Relaxed structures from a DFT study of Zn on Ge's site at the 90° Shockley partial in Ge (Fd-3m)

They can include metastable forms and reference structures, such as a clean host or a free molecule. Learned potentials proposed many of the starting structures, and made any amorphous part.

The defect in the dipole's cell (Ge575Zn, net moment 0.1 μB), relaxed in r2SCAN:
576
Lattice="19.6782 -19.7375 0.0104 21.9969 19.7375 -0.0297 0 0 16.0607" pbc="T T T"
Ge 20.5 -16.857 0.015
Ge 22.781 -16.021 0.013
Ge 15.734 -13.563 0.012
Ge 22.691 -13.561 0.009
Ge 18.051 -12.737 0.014
Ge 24.97 -12.696 0.006
Ge 11.009 -10.294 0.016
Ge 18.021 -10.27 0.01
Ge 24.947 -10.253 0.002
Ge 20.343 -9.452 0.007
Ge 20.379 -6.989 0.007
Ge 15.737 -6.158 0.001
Ge 22.704 -6.168 0.001
Ge 29.585 -6.189 0.013
Ge 8.613 -6.143 0.009
Ge 15.843 -3.689 0
Ge 22.827 -3.707 -0.002
Ge 3.825 -2.878 0.02
Ge 18.217 -2.879 -0.002
Ge 18.529 -0.426 0.008
Ge 1.124 0.413 0.031
Ge 35.523 2.822 0.005
Ge 7.67 2.915 -0.005
Ge 21.157 2.869 -0.001
Ge 14.358 3.02 0.015
Ge 30.619 3.595 0.042
Ge 23.504 3.698 -0.004
Ge 37.824 3.708 -0.003
Ge 16.66 3.766 0.003
Ge 30.649 6.096 0.016
Ge 16.718 6.203 0.005
Ge 23.611 6.162 -0.002
Ge 32.999 6.939 -0.011
Ge 19.024 7.006 -0.002
Ge 25.953 6.973 -0.002
Ge 25.983 9.444 -0.004
Ge 12.153 9.453 -0.013
Ge 19.042 9.455 0
Ge 14.449 10.261 0.022
Ge 21.346 10.281 -0.007
Ge 28.316 10.261 0.009
Ge 14.416 12.694 0.048
Ge 21.309 12.739 -0.009
Ge 28.29 12.74 -0.004
Ge 16.708 13.509 -0.015
Ge 23.615 13.563 -0.011
Ge 23.517 16.024 -0.014
Ge 18.89 16.836 -0.016
Ge 29.611 -3.735 0.052
Ge 3.49 -0.414 0.082
Ge 7.949 0.447 0.072
Ge 31.928 -2.986 0.167
Ge 13.927 0.641 0.274
Ge 32.485 -0.64 0.685
Ge 11.606 0.648 1.304
Ge 34.793 -0.628 1.726
Ge 11.042 3 1.842
Ge 12.201 -6.081 1.943
Ge 12.239 -3.576 1.874
Ge 28.809 -0.442 1.946
Ge 24.35 0.399 1.928
Ge 8.713 7.067 1.937
Ge 17.044 -16.854 2.022
Ge 19.337 -16.016 2.024
Ge 19.233 -13.558 2.018
Ge 26.121 -13.528 1.998
Ge 14.503 -12.794 2.019
Ge 21.535 -12.733 2.014
Ge 14.502 -10.297 2.01
Ge 21.503 -10.275 2.011
Ge 28.374 -10.248 1.981
Ge 16.841 -9.463 2.019
Ge 30.688 -9.494 2.003
Ge 9.84 -9.434 2.026
Ge 23.806 -9.441 2.011
Ge 30.679 -7.075 2.009
Ge 16.879 -6.984 2.021
Ge 23.84 -6.989 2.009
Ge 9.846 -6.925 2.012
Ge 19.224 -6.17 2.016
Ge 26.15 -6.171 2
Ge 5.031 -3.688 2.033
Ge 19.338 -3.703 2.017
Ge 26.246 -3.716 2
Ge 35.225 -3.017 2.013
Ge 21.689 -2.877 2.002
Ge 7.354 -2.827 2.042
Ge 14.685 -2.816 1.986
Ge 21.977 -0.421 1.987
Ge 17.497 0.423 2.038
Ge 39.365 0.419 1.989
Ge 4.261 2.885 2.014
Ge 17.72 2.881 2.014
Ge 24.664 2.857 1.991
Ge 34.17 3.533 2.001
Ge 27.055 3.649 1.986
Ge 20.043 3.704 2.009
Ge 6.506 3.767 1.98
Ge 13.272 3.895 1.999
Ge 27.129 6.132 1.996
Ge 34.159 6.054 1.993
Ge 20.145 6.162 2.006
Ge 13.297 6.301 2.012
Ge 29.491 6.927 2.039
Ge 15.605 7.037 2.015
Ge 22.465 6.993 2.004
Ge 29.507 9.431 2.016
Ge 15.604 9.466 2.024
Ge 22.497 9.456 2.004
Ge 17.898 10.281 2.009
Ge 24.818 10.28 2.001
Ge 17.856 12.725 2.006
Ge 24.792 12.748 2
Ge 20.145 13.555 2.001
Ge 27.113 13.58 2.003
Ge 20.045 16.006 1.992
Ge 22.326 16.847 1.992
Ge 22.013 19.309 2.003
Ge 32.967 -6.277 2.103
Ge 28.555 -2.906 2.059
Ge 15.182 -0.384 2.084
Ge 4.666 0.433 2.088
Ge 31.71 2.765 2.113
Ge 32.96 -3.853 2.173
Ge 7.081 -0.356 2.196
Ge 31.102 0.357 2.417
Ge 11.744 -0.357 3.608
Ge 35.757 0.353 3.83
Ge 11.133 -2.765 3.909
Ge 38.17 -0.437 3.937
Ge 27.668 0.385 3.927
Ge 9.885 3.854 3.862
Ge 9.869 6.278 3.922
Ge 20.51 -16.852 4.031
Ge 22.788 -16.012 4.032
Ge 15.725 -13.584 4.02
Ge 22.688 -13.56 4.023
Ge 18.046 -12.751 4.023
Ge 24.975 -12.729 4.016
Ge 11.007 -10.302 4.028
Ge 18.022 -10.284 4.021
Ge 24.939 -10.284 4.014
Ge 20.343 -9.462 4.018
Ge 27.231 -9.465 3.997
Ge 13.336 -9.427 4.009
Ge 20.38 -6.999 4.017
Ge 27.235 -7.037 4.009
Ge 13.354 -6.923 3.986
Ge 29.546 -6.306 4.016
Ge 22.701 -6.169 4.014
Ge 8.683 -6.054 4.031
Ge 15.717 -6.13 4.027
Ge 29.576 -3.9 4.021
Ge 36.332 -3.772 4.047
Ge 22.808 -3.711 4.009
Ge 15.796 -3.649 4.033
Ge 8.671 -3.533 4.023
Ge 3.796 -2.888 4.031
Ge 18.191 -2.864 4.027
Ge 25.128 -2.886 4.001
Ge 3.472 -0.424 4.037
Ge 25.356 -0.426 3.98
Ge 1.146 0.423 4.012
Ge 20.88 0.412 4.031
Ge 28.164 2.818 4.032
Ge 35.485 2.825 3.981
Ge 14.296 2.906 3.982
Ge 21.168 2.869 4.013
Ge 7.619 3.015 4.014
Ge 16.607 3.712 4.019
Ge 23.517 3.695 4
Ge 37.806 3.685 3.99
Ge 16.696 6.166 4.02
Ge 23.623 6.165 4.006
Ge 32.998 6.926 4.011
Ge 19.007 6.982 4.014
Ge 25.965 6.985 3.999
Ge 12.156 7.071 4.016
Ge 19.032 9.435 4.012
Ge 12.148 9.491 4.023
Ge 26 9.465 4.003
Ge 14.461 10.248 4.043
Ge 21.336 10.269 4.013
Ge 28.339 10.299 4.014
Ge 21.299 12.727 4.01
Ge 28.337 12.795 4.006
Ge 16.712 13.523 4.027
Ge 23.603 13.552 4.007
Ge 23.498 16.01 3.999
Ge 18.898 16.848 4.001
Ge 18.507 -0.41 4.086
Ge 14.038 0.444 4.065
Ge 30.609 3.578 4.148
Ge 30.644 6.083 4.08
Ge 14.441 12.669 4.079
Ge 31.803 -3.002 4.192
Ge 8.048 0.627 4.3
Ge 31.236 -0.648 4.719
Ge 10.36 0.638 5.341
Ge 28.914 -0.639 5.74
Ge 39.345 0.409 5.943
Ge 10.921 2.98 5.87
Ge 17.014 -16.864 6.033
Ge 19.316 -16.03 6.036
Ge 19.221 -13.569 6.034
Ge 26.12 -13.512 6.038
Ge 14.551 -12.741 6.028
Ge 21.525 -12.745 6.032
Ge 14.527 -10.263 6.014
Ge 21.492 -10.287 6.029
Ge 28.381 -10.257 6.002
Ge 23.795 -9.459 6.022
Ge 30.68 -9.46 6.039
Ge 9.838 -9.441 6.037
Ge 16.861 -9.447 6.025
Ge 16.895 -6.978 6.022
Ge 23.82 -7.01 6.024
Ge 9.845 -6.936 6.034
Ge 19.237 -6.168 6.024
Ge 26.126 -6.206 6.018
Ge 12.195 -6.089 6.01
Ge 26.188 -3.767 6.013
Ge 5.013 -3.71 6.028
Ge 19.35 -3.707 6.022
Ge 12.226 -3.587 5.985
Ge 28.49 -3.021 5.982
Ge 21.696 -2.875 6.019
Ge 35.168 -2.92 6.032
Ge 7.317 -2.823 6.019
Ge 34.889 -0.451 5.953
Ge 21.993 -0.423 6.033
Ge 24.327 0.418 6.013
Ge 4.267 2.898 6.028
Ge 17.707 2.873 6.029
Ge 24.639 2.874 6.02
Ge 13.232 3.741 5.998
Ge 20.04 3.695 6.02
Ge 27.007 3.696 6.014
Ge 34.312 3.666 6.025
Ge 6.518 3.79 6.042
Ge 34.229 6.142 6.014
Ge 13.265 6.186 6.006
Ge 20.143 6.158 6.021
Ge 27.109 6.164 6.017
Ge 8.728 7.047 5.957
Ge 15.571 6.992 6.03
Ge 22.468 6.981 6.016
Ge 15.586 9.432 6.049
Ge 22.497 9.445 6.017
Ge 29.497 9.456 6.029
Ge 17.89 10.247 6.022
Ge 24.819 10.265 6.015
Ge 17.859 12.689 6.021
Ge 24.787 12.733 6.011
Ge 20.14 13.555 6.017
Ge 27.106 13.561 6.013
Ge 20.051 16.013 6.012
Ge 22.334 16.85 6.01
Ge 22.033 19.318 5.983
Ge 30.672 -7.037 6.052
Ge 32.971 -6.263 6.094
Ge 14.641 -2.815 6.069
Ge 6.801 -0.385 6.128
Ge 4.498 0.43 6.069
Ge 17.327 0.428 6.097
Ge 31.989 2.801 6.137
Ge 29.465 6.968 6.052
Ge 32.951 -3.841 6.155
Ge 14.9 -0.347 6.204
Ge 32.61 0.387 6.438
Ge 10.229 -0.39 7.62
Ge 27.954 0.362 7.838
Ge 10.854 -2.802 7.916
Ge 36.033 0.381 7.928
Ge 9.888 3.838 7.911
Ge 20.5 -16.857 8.045
Ge 22.782 -16.02 8.043
Ge 15.733 -13.565 8.042
Ge 22.691 -13.561 8.039
Ge 18.051 -12.738 8.043
Ge 24.97 -12.695 8.036
Ge 11.009 -10.293 8.046
Ge 18.021 -10.271 8.039
Ge 24.946 -10.252 8.033
Ge 13.346 -9.452 8.024
Ge 20.343 -9.452 8.037
Ge 27.246 -9.43 8.01
Ge 13.381 -6.964 8.001
Ge 20.38 -6.99 8.038
Ge 27.273 -6.988 8.028
Ge 15.737 -6.159 8.033
Ge 22.705 -6.166 8.034
Ge 8.613 -6.143 8.04
Ge 36.313 -3.797 8.015
Ge 8.53 -3.666 8.028
Ge 15.844 -3.69 8.034
Ge 22.818 -3.704 8.03
Ge 29.592 -3.723 8.027
Ge 18.219 -2.88 8.034
Ge 25.15 -2.883 8.023
Ge 18.53 -0.427 8.041
Ge 25.535 -0.435 7.955
Ge 38.336 -0.435 7.986
Ge 20.866 0.413 8.022
Ge 28.21 2.826 7.975
Ge 35.522 2.82 8.034
Ge 7.671 2.916 8.024
Ge 21.157 2.867 8.032
Ge 14.358 3.019 8.047
Ge 23.505 3.698 8.031
Ge 37.823 3.707 8.026
Ge 16.661 3.765 8.034
Ge 30.651 6.095 8.041
Ge 16.718 6.202 8.038
Ge 23.611 6.161 8.03
Ge 9.861 6.26 7.964
Ge 32.999 6.939 8.019
Ge 12.159 7.035 8.008
Ge 19.025 7.006 8.03
Ge 25.953 6.972 8.032
Ge 25.983 9.443 8.029
Ge 12.151 9.456 8.018
Ge 19.042 9.454 8.034
Ge 21.347 10.28 8.025
Ge 28.316 10.261 8.041
Ge 21.309 12.738 8.023
Ge 28.29 12.74 8.026
Ge 16.706 13.507 8.019
Ge 23.615 13.563 8.021
Ge 23.517 16.023 8.018
Ge 18.886 16.835 8.018
Ge 29.579 -6.178 8.058
Ge 3.824 -2.878 8.052
Ge 3.489 -0.415 8.112
Ge 1.123 0.413 8.062
Ge 7.95 0.447 8.102
Ge 30.622 3.594 8.067
Ge 14.448 10.261 8.057
Ge 14.413 12.695 8.101
Ge 31.915 -2.991 8.2
Ge 13.928 0.641 8.306
Ge 32.477 -0.642 8.716
Ge 11.606 0.649 9.334
Ge 34.785 -0.634 9.756
Ge 12.239 -3.576 9.905
Ge 11.041 3.001 9.872
Ge 19.231 -13.559 10.048
Ge 26.119 -13.531 10.028
Ge 14.504 -12.792 10.048
Ge 21.534 -12.734 10.045
Ge 14.504 -10.296 10.04
Ge 21.502 -10.276 10.04
Ge 28.371 -10.254 10.013
Ge 16.843 -9.463 10.05
Ge 30.679 -9.488 10.029
Ge 23.805 -9.44 10.042
Ge 23.849 -6.987 10.04
Ge 9.846 -6.925 10.042
Ge 19.228 -6.17 10.048
Ge 26.159 -6.16 10.042
Ge 12.201 -6.081 9.974
Ge 26.296 -3.701 10.02
Ge 35.197 -3.026 10.039
Ge 21.701 -2.88 10.042
Ge 14.685 -2.816 10.018
Ge 28.813 -0.457 9.955
Ge 21.984 -0.423 10.021
Ge 24.358 0.398 9.969
Ge 39.361 0.418 10.018
Ge 4.259 2.883 10.044
Ge 17.721 2.88 10.046
Ge 24.667 2.854 10.024
Ge 34.169 3.536 10.029
Ge 27.062 3.64 10.019
Ge 20.044 3.703 10.041
Ge 6.505 3.764 10.009
Ge 13.27 3.898 10.028
Ge 27.132 6.124 10.028
Ge 34.161 6.056 10.022
Ge 20.146 6.161 10.038
Ge 13.295 6.304 10.041
Ge 15.604 7.038 10.045
Ge 22.466 6.992 10.036
Ge 8.71 7.062 9.965
Ge 29.508 9.427 10.045
Ge 22.497 9.455 10.036
Ge 17.896 10.282 10.041
Ge 24.819 10.279 10.034
Ge 17.854 12.726 10.041
Ge 24.793 12.746 10.031
Ge 20.143 13.554 10.032
Ge 27.114 13.58 10.034
Ge 20.041 16.005 10.024
Ge 22.322 16.846 10.024
Ge 22.01 19.308 10.032
Ge 17.042 -16.854 10.052
Ge 19.336 -16.017 10.054
Ge 9.84 -9.435 10.056
Ge 30.646 -7.07 10.07
Ge 16.882 -6.983 10.052
Ge 32.937 -6.265 10.144
Ge 5.032 -3.688 10.064
Ge 19.347 -3.703 10.053
Ge 28.621 -2.913 10.072
Ge 7.354 -2.827 10.073
Ge 15.182 -0.384 10.116
Ge 4.666 0.432 10.118
Ge 17.497 0.423 10.07
Ge 31.713 2.768 10.138
Ge 29.493 6.923 10.069
Ge 15.602 9.466 10.059
Ge 32.912 -3.842 10.24
Ge 7.081 -0.356 10.226
Ge 31.093 0.368 10.441
Ge 11.743 -0.356 11.638
Ge 11.133 -2.765 11.94
Ge 35.75 0.354 11.858
Ge 9.884 3.854 11.893
Ge 24.964 -12.747 12.046
Ge 24.922 -10.308 12.044
Ge 20.345 -9.461 12.049
Ge 27.207 -9.496 12.026
Ge 13.337 -9.427 12.039
Ge 27.243 -7.082 12.036
Ge 20.386 -6.998 12.048
Ge 13.355 -6.922 12.016
Ge 22.709 -6.168 12.046
Zn 29.536 -3.917 11.999
Ge 22.843 -3.712 12.044
Ge 25.177 -2.898 12.034
Ge 25.376 -0.438 12.014
Ge 38.165 -0.437 11.968
Ge 1.143 0.419 12.041
Ge 27.694 0.356 11.96
Ge 35.482 2.827 12.009
Ge 14.294 2.908 12.012
Ge 21.171 2.868 12.044
Ge 7.619 3.015 12.044
Ge 16.606 3.712 12.048
Ge 23.521 3.694 12.032
Ge 37.805 3.685 12.019
Ge 23.624 6.163 12.037
Ge 9.868 6.278 11.952
Ge 32.999 6.927 12.041
Ge 19.006 6.983 12.043
Ge 25.969 6.978 12.031
Ge 12.154 7.076 12.045
Ge 19.031 9.436 12.042
Ge 26.002 9.459 12.035
Ge 21.335 10.269 12.043
Ge 28.34 10.296 12.044
Ge 21.3 12.728 12.04
Ge 28.338 12.793 12.035
Ge 23.604 13.552 12.037
Ge 23.498 16.01 12.03
Ge 18.885 16.848 12.029
Ge 20.505 -16.857 12.061
Ge 22.783 -16.02 12.062
Ge 15.726 -13.582 12.051
Ge 22.679 -13.572 12.053
Ge 18.046 -12.751 12.053
Ge 11.008 -10.301 12.058
Ge 18.023 -10.283 12.051
Ge 29.501 -6.249 12.054
Ge 8.683 -6.055 12.061
Ge 15.719 -6.13 12.057
Ge 36.311 -3.77 12.074
Ge 15.799 -3.648 12.064
Ge 8.671 -3.533 12.053
Ge 3.796 -2.888 12.062
Ge 18.196 -2.864 12.059
Ge 3.471 -0.424 12.066
Ge 18.51 -0.411 12.117
Ge 14.037 0.446 12.094
Ge 20.884 0.412 12.062
Ge 28.174 2.798 12.065
Ge 30.646 6.08 12.11
Ge 16.695 6.166 12.051
Ge 12.14 9.497 12.051
Ge 14.454 10.253 12.073
Ge 14.427 12.676 12.108
Ge 16.702 13.525 12.058
Ge 31.72 -2.985 12.248
Ge 30.613 3.575 12.179
Ge 8.049 0.627 12.33
Ge 31.269 -0.624 12.747
Ge 10.36 0.639 13.372
Ge 28.951 -0.674 13.77
Ge 10.921 2.981 13.901
Ge 14.53 -10.259 14.044
Ge 28.38 -10.263 14.028
Ge 30.65 -7.04 14.048
Ge 26.134 -6.209 14.034
Ge 12.195 -6.09 14.04
Ge 26.265 -3.769 14.042
Ge 12.226 -3.587 14.014
Ge 28.595 -3.073 14.028
Ge 21.712 -2.878 14.047
Ge 7.317 -2.823 14.049
Ge 34.887 -0.444 13.987
Ge 24.335 0.414 14.038
Ge 39.344 0.41 13.972
Ge 24.643 2.87 14.05
Ge 13.231 3.744 14.028
Ge 20.04 3.696 14.048
Ge 27.016 3.68 14.047
Ge 34.233 6.149 14.044
Ge 13.262 6.19 14.035
Ge 20.143 6.159 14.05
Ge 27.114 6.153 14.05
Ge 8.727 7.042 13.988
Ge 22.468 6.982 14.045
Ge 22.497 9.446 14.046
Ge 24.819 10.265 14.044
Ge 17.858 12.692 14.047
Ge 24.787 12.733 14.04
Ge 20.14 13.555 14.045
Ge 27.106 13.561 14.042
Ge 20.047 16.013 14.038
Ge 22.331 16.85 14.038
Ge 22.031 19.317 14.013
Ge 17.012 -16.864 14.063
Ge 19.315 -16.031 14.067
Ge 19.22 -13.57 14.065
Ge 26.118 -13.515 14.068
Ge 14.555 -12.736 14.058
Ge 21.524 -12.746 14.062
Ge 21.491 -10.288 14.061
Ge 23.794 -9.462 14.051
Ge 30.677 -9.459 14.073
Ge 9.838 -9.442 14.067
Ge 16.863 -9.445 14.056
Ge 16.898 -6.976 14.052
Ge 23.827 -7.013 14.055
Ge 9.846 -6.936 14.064
Ge 32.95 -6.252 14.117
Ge 19.241 -6.167 14.054
Ge 5.014 -3.71 14.058
Ge 19.36 -3.706 14.051
Ge 35.157 -2.912 14.063
Ge 14.639 -2.814 14.097
Ge 22 -0.425 14.062
Ge 4.497 0.429 14.099
Ge 17.326 0.428 14.125
Ge 4.266 2.896 14.058
Ge 17.707 2.874 14.058
Ge 34.318 3.675 14.057
Ge 6.516 3.787 14.073
Ge 15.569 6.993 14.059
Ge 29.466 6.965 14.082
Ge 15.584 9.433 14.074
Ge 29.498 9.454 14.06
Ge 17.887 10.249 14.051
Ge 32.928 -3.827 14.163
Ge 6.801 -0.385 14.158
Ge 14.899 -0.346 14.233
Ge 31.996 2.819 14.176
Ge 32.616 0.415 14.478
Ge 10.228 -0.39 15.65
Ge 10.854 -2.802 15.946
Ge 27.961 0.337 15.857
Ge 9.887 3.838 15.943
Ge 27.247 -9.433 16.036
Ge 13.381 -6.964 16.031
Ge 27.276 -6.99 16.05
Ge 36.314 -3.794 16.042
Ge 25.166 -2.888 16.038
Ge 25.539 -0.439 15.981
Ge 38.34 -0.434 16.018
Ge 20.864 0.414 16.046
Ge 36.039 0.384 15.957
Ge 28.212 2.811 16.017
Ge 9.862 6.26 15.997
Ge 12.161 7.033 16.042
Ge 13.346 -9.452 16.055
Ge 8.53 -3.667 16.058
